Relaxed point defects in Sr3Mg4Si4 (Immm)

Each is one defect in a periodic cell, named by the atoms that it adds and removes. Nearby atoms may have rearranged, and its site needn't be the most stable one. Unless it was free, the lattice is the bulk crystal's, which may come from another functional.

One interstitial Ni atom (Mg24NiSi24Sr18), relaxed in r2SCAN with the lattice free:
67
Lattice="0 -14.7085 -0.0002 -7.0505 11.0315 7.6466 -7.0505 -11.0315 -7.6466" pbc="T T T"
Sr -7.049 -11.047 -7.588
Sr -7.049 -22.031 -5.819
Sr -7.049 -14.743 -5.848
Mg -9.405 -19.86 -5.028
Mg -4.693 -19.86 -5.028
Mg -9.413 -16.904 -5.037
Mg -4.686 -16.904 -5.037
Mg -9.394 -12.535 -5.026
Mg -4.704 -12.535 -5.026
Mg -9.386 -9.54 -5.016
Mg -4.712 -9.54 -5.016
Si -7.049 -18.381 -4.356
Si -7.049 -11.037 -4.242
Si -9.424 -14.74 -3.318
Si -4.674 -14.74 -3.318
Si -9.419 -7.325 -3.319
Si -4.679 -7.325 -3.319
Mg -7.049 -13.354 -2.652
Mg -7.049 -16.241 -2.619
Mg -7.049 -8.715 -2.645
Mg -7.049 -5.821 -2.617
Sr -9.63 -11.037 -1.852
Ni -7.049 -11.036 -1.908
Sr -4.468 -11.037 -1.852
Sr -9.409 -3.676 -1.813
Sr -4.689 -3.676 -1.813
Si -11.791 -12.285 0.017
Si -7.049 -12.3 0.006
Si -2.307 -12.285 0.017
Si -11.788 -9.776 0.008
Si -7.049 -9.766 0.003
Si -2.31 -9.776 0.008
Sr -9.415 -7.331 -0.015
Sr -4.683 -7.331 -0.015
Si -11.749 -4.925 -0.01
Si -7.049 -4.922 -0.007
Si -2.349 -4.925 -0.01
Si -11.752 -2.435 0
Si -7.049 -2.435 -0.004
Si -2.346 -2.435 0
Sr -9.418 -0.026 -0.006
Sr -4.68 -0.026 -0.006
Sr -9.413 -11.025 1.795
Sr -4.685 -11.025 1.795
Sr -9.395 -3.686 1.799
Sr -4.703 -3.686 1.799
Mg -7.049 -8.847 2.602
Mg -7.049 -5.878 2.602
Mg -7.049 -1.485 2.602
Mg -7.049 1.497 2.602
Si -9.387 -7.359 3.284
Si -4.711 -7.359 3.284
Si -9.375 0.003 3.299
Si -4.723 0.003 3.299
Si -7.049 -3.7 4.336
Si -7.049 3.696 4.331
Mg -9.392 -5.185 5.018
Mg -4.706 -5.185 5.018
Mg -9.338 -2.238 5.016
Mg -4.76 -2.238 5.016
Mg -9.346 2.236 5.008
Mg -4.753 2.236 5.008
Mg -9.398 5.182 5.012
Mg -4.7 5.182 5.012
Sr -7.049 0.002 5.83
Sr -7.049 7.352 5.832
Sr -7.049 3.69 7.645
